Relaxed surfaces of SrCaTi2Pd4Sb4 (I-4)

Miller indices refer to the conventional cell with roughly a = 6.4 Å, c = 12.9 Å. A slab's termination, or an adsorbate's site, needn't be the most stable one. Unless it was free, the lattice is the bulk crystal's, which may come from another functional.

A (100) slab (8 Ca, 32 Pd, 32 Sb, 8 Sr and 16 Ti atoms), relaxed in r2SCAN with the first 40 atoms held:
96
Lattice="12.8666 0 0 0 12.9354 0 0 0 28.2914" pbc="T T F"
Ti 3.217 0 12.537
Ti 9.65 0 12.537
Ti 0 3.234 12.537
Ti 6.433 3.234 12.537
Sb 3.217 3.255 12.537
Sb 9.65 3.255 12.537
Sb 0 6.511 12.537
Sr 3.217 6.468 12.537
Sb 6.433 6.511 12.537
Sr 9.65 6.468 12.537
Ca 0 9.702 12.537
Sb 3.217 9.681 12.537
Ca 6.433 9.702 12.537
Sb 9.65 9.681 12.537
Sb 0 12.892 12.537
Sb 6.433 12.892 12.537
Pd 4.813 1.632 13.89
Pd 11.246 1.632 13.89
Pd 1.864 11.304 14.133
Pd 8.298 11.304 14.133
Pd 1.352 4.836 14.158
Pd 7.785 4.836 14.158
Pd 4.837 8.099 14.402
Pd 11.271 8.099 14.402
Sr 0 0 15.754
Sb 3.217 0.044 15.754
Sr 6.433 0 15.754
Sb 9.65 0.044 15.754
Sb 0 3.213 15.754
Ca 3.217 3.234 15.754
Sb 6.433 3.213 15.754
Ca 9.65 3.234 15.754
Sb 3.217 6.424 15.754
Sb 9.65 6.424 15.754
Ti 0 6.468 15.754
Ti 6.433 6.468 15.754
Sb 0 9.722 15.754
Ti 3.217 9.702 15.754
Sb 6.433 9.722 15.754
Ti 9.65 9.702 15.754
Pd 11.825 7.769 7.996
Pd 4.247 8.452 8.017
Sr 6.318 0.05 8.84
Sr 12.774 0.128 8.927
Sb 2.997 6.415 9.142
Ca 3.323 3.115 9.211
Ca 9.77 3.184 9.161
Sb 9.951 6.351 9.194
Sb 0.194 9.77 9.194
Sb 6.154 9.784 9.276
Sb 6.539 3.142 9.378
Sb 0.171 3.374 9.37
Sb 3.084 12.842 9.436
Sb 9.569 0.137 9.461
Ti 0.171 6.254 9.586
Ti 3.039 9.954 9.605
Pd 7.476 5.555 9.707
Ti 5.683 7.089 9.815
Ti 10.382 9.057 9.82
Pd 8.626 10.653 9.784
Pd 8.006 8.114 10.711
Pd 1.581 8.116 10.825
Pd 5.013 4.732 10.968
Pd 11.472 4.728 11.05
Pd 11.128 11.385 10.983
Pd 4.66 11.41 11.069
Pd 1.597 1.627 11.177
Pd 8.019 1.631 11.211
Pd 1.631 8.098 17.08
Pd 8.053 8.094 17.115
Pd 4.99 4.942 17.222
Pd 11.045 11.196 17.241
Pd 11.389 4.917 17.308
Pd 4.637 11.2 17.323
Pd 8.069 1.648 17.467
Pd 1.644 1.647 17.58
Ti 3.967 0.621 18.477
Ti 12.135 2.59 18.471
Pd 1.024 4.186 18.507
Pd 2.174 12.023 18.584
Ti 6.611 3.487 18.686
Ti 9.479 12.721 18.705
Sb 0.081 6.604 18.83
Sb 6.566 6.374 18.855
Sb 3.111 9.61 18.914
Sb 9.479 9.841 18.921
Sb 3.496 3.316 19.015
Sb 9.456 3.303 19.097
Ca 6.327 9.582 19.08
Ca 12.746 9.652 19.131
Sb 12.565 12.818 19.097
Sb 6.653 12.883 19.149
Sr 9.742 6.595 19.364
Sr 3.332 6.518 19.451
Pd 10.692 1.301 20.295
Pd 5.403 1.985 20.274

A (100) slab (4 Ca, 16 Pd, 16 Sb, 4 Sr and 8 Ti atoms), relaxed in r2SCAN with the first 20 atoms held:
48
Lattice="6.4333 0 0 0 12.9354 0 0 0 28.0228" pbc="T T F"
Ti 3.217 0 12.537
Ti 0 3.234 12.537
Sb 3.217 3.255 12.537
Sb 0 6.511 12.537
Sr 3.217 6.468 12.537
Ca 0 9.702 12.537
Sb 3.217 9.681 12.537
Sb 0 12.892 12.537
Pd 4.813 1.632 13.89
Pd 1.864 11.304 14.133
Pd 1.352 4.836 14.158
Pd 4.837 8.099 14.402
Sr 0 0 15.754
Sb 3.217 0.044 15.754
Sb 0 3.213 15.754
Ca 3.217 3.234 15.754
Sb 3.217 6.424 15.754
Ti 0 6.468 15.754
Sb 0 9.722 15.754
Ti 3.217 9.702 15.754
Pd 1.224 5.204 8.111
Pd 4.869 8.086 8.084
Pd 2.112 10.937 8.16
Sr 6.333 0.079 8.919
Ca 3.266 3.187 9.216
Sb 3.227 6.468 9.236
Sb 0.034 9.715 9.283
Sb 0.004 3.237 9.372
Sb 3.183 0.048 9.469
Ti 6.34 6.543 9.567
Ti 3.377 9.573 9.592
Pd 1.594 8.099 10.773
Pd 5.01 4.792 10.986
Pd 4.693 11.345 11.003
Pd 1.577 1.637 11.167
Pd 1.624 8.097 17.102
Pd 4.944 4.874 17.262
Pd 4.66 11.244 17.273
Pd 1.628 1.652 17.494
Ti 0.09 3.327 18.694
Ti 3.115 12.857 18.709
Sb 0.129 6.336 18.816
Sb 3.069 9.869 18.897
Sb 3.13 3.32 19.01
Ca 6.335 9.604 19.071
Sb 0.178 12.829 19.085
Sr 3.313 6.581 19.344
Pd 4.852 1.601 19.869

A (001) slab (2 Ca, 8 Pd, 8 Sb, 2 Sr and 4 Ti atoms), relaxed in r2SCAN with the first 10 atoms held:
24
Lattice="6.4333 0 0 0 6.4333 0 0 0 28.3354" pbc="T T F"
Ti 0 0 12.536
Sb 0 3.217 12.492
Sr 3.217 3.217 12.536
Sb 3.217 0 12.58
Pd 1.352 1.596 14.168
Pd 5.081 4.837 14.168
Sb 3.217 3.217 15.749
Sb 0 0 15.791
Ca 3.217 0 15.77
Ti 0 3.217 15.77
Pd 2.08 1.253 8.334
Ca 6.386 3.256 9.165
Sb 3.256 3.426 9.241
Sb 6.351 6.386 9.198
Ti 3.407 6.202 9.565
Pd 4.954 1.377 10.999
Pd 1.497 5.057 10.979
Pd 4.911 1.779 17.283
Pd 1.514 4.653 17.27
Ti 2.966 2.936 18.684
Sb 3.192 0.135 18.925
Sb 0.068 3.19 19.001
Sr 0.06 0.048 19.428
Pd 4.289 4.378 19.942

A (101) slab (2 Ca, 8 Pd, 8 Sb, 2 Sr and 4 Ti atoms), relaxed in r2SCAN with the first 9 atoms held:
24
Lattice="6.4333 0 0 -3.2166 7.2234 0 0 0 26.2154" pbc="T T F"
Ti 0 1.463 11.296
Sb 3.217 1.482 11.305
Pd 1.596 6.65 11.793
Sr 3.217 4.359 12.736
Sb 0 4.398 12.755
Pd 1.352 2.176 13.46
Sb 0 0.012 14.166
Ca 3.217 0.031 14.176
Pd -1.596 4.989 15.132
Pd 1.16 5.014 8.242
Ca 3.218 2.846 8.346
Sb -0.075 2.649 8.369
Pd 1.546 0.659 9.453
Sb 3.234 5.786 9.741
Ti -0.109 5.75 10.087
Pd -1.411 3.546 10.584
Ti -0.025 2.928 15.615
Sb 3.255 2.884 15.691
Pd 4.957 0.813 16.241
Ti 3.178 5.945 16.86
Sb 0.063 5.83 17.122
Pd 1.549 3.695 17.471
Sb 0.162 1.325 18.288
Sr 3.333 1.394 18.796

A (103) slab (6 Ca, 24 Pd, 24 Sb, 6 Sr and 12 Ti atoms), relaxed in r2SCAN with the first 26 atoms held:
72
Lattice="12.054 0 0 3.4335 12.4 0 0 0 26.1452" pbc="T T F"
Pd 3.432 3.791 11.282
Pd 5.148 9.991 11.282
Ti 5.224 1.891 11.749
Sb 6.059 4.998 11.712
Ti 6.941 8.091 11.749
Sb 7.775 11.198 11.712
Pd 7.608 2.887 12.351
Pd 9.324 9.087 12.351
Ca 9.534 0.698 12.644
Sb 10.381 3.801 12.627
Ca 11.251 6.898 12.644
Sb 12.098 10.001 12.627
Pd 12.169 1.903 13.086
Pd 13.886 8.103 13.086
Sr 3.507 5.704 13.539
Sr 5.224 11.904 13.539
Sb 2.672 2.598 13.576
Sb 4.389 8.798 13.576
Pd 4.591 0.41 13.857
Pd 6.308 6.61 13.857
Ti 7.817 4.511 14.435
Ti 9.534 10.711 14.435
Sb 6.97 1.408 14.452
Sb 8.687 7.608 14.452
Pd 10.335 5.217 14.863
Pd 12.052 11.417 14.863
Sb 11.775 4.192 7.941
Sb 13.049 9.672 8.021
Pd 10.011 2.163 8.186
Ti 13.943 12.307 8.466
Ti 12.021 6.877 8.729
Pd 0.641 1.694 8.846
Sb 3.347 2.441 8.917
Ca 4.316 5.446 8.946
Pd 2.535 7.75 8.927
Sb 5.143 8.661 8.887
Ca 6.052 11.718 8.988
Sr 8.594 4.266 9.642
Sr 10.26 10.388 9.567
Pd 5.298 0.704 9.734
Sb 8.022 1.069 9.798
Pd 6.91 6.818 9.766
Sb 9.58 7.338 10.035
Pd 13.135 11.179 10.434
Pd 11.432 5.083 10.501
Sb 3.528 12.341 10.818
Ti 0.959 3.086 10.931
Sb 1.813 6.159 10.882
Ti 2.718 9.208 10.92
Ti 12.073 3.329 15.246
Sb 12.861 6.413 15.3
Ti 13.71 9.481 15.263
Sb 11.146 0.213 15.375
Pd 2.365 4.215 15.742
Pd 4.02 10.334 15.764
Ca 4.374 2.17 16.31
Sb 5.254 5.261 16.274
Pd 7.173 3.36 16.401
Ca 6.019 8.279 16.368
Pd 8.726 9.62 16.385
Sb 6.791 11.482 16.465
Sb 9.752 3.889 17.164
Sb 11.286 10.166 17.163
Pd 13.158 8.119 17.263
Pd 11.757 1.918 17.36
Sr 8.665 0.835 17.522
Ti 2.853 6.09 17.465
Sr 10.281 7.039 17.477
Ti 4.136 11.763 17.692
Pd 2.308 1.082 17.996
Sb 3.431 9.029 18.151
Sb 1.724 3.658 18.309
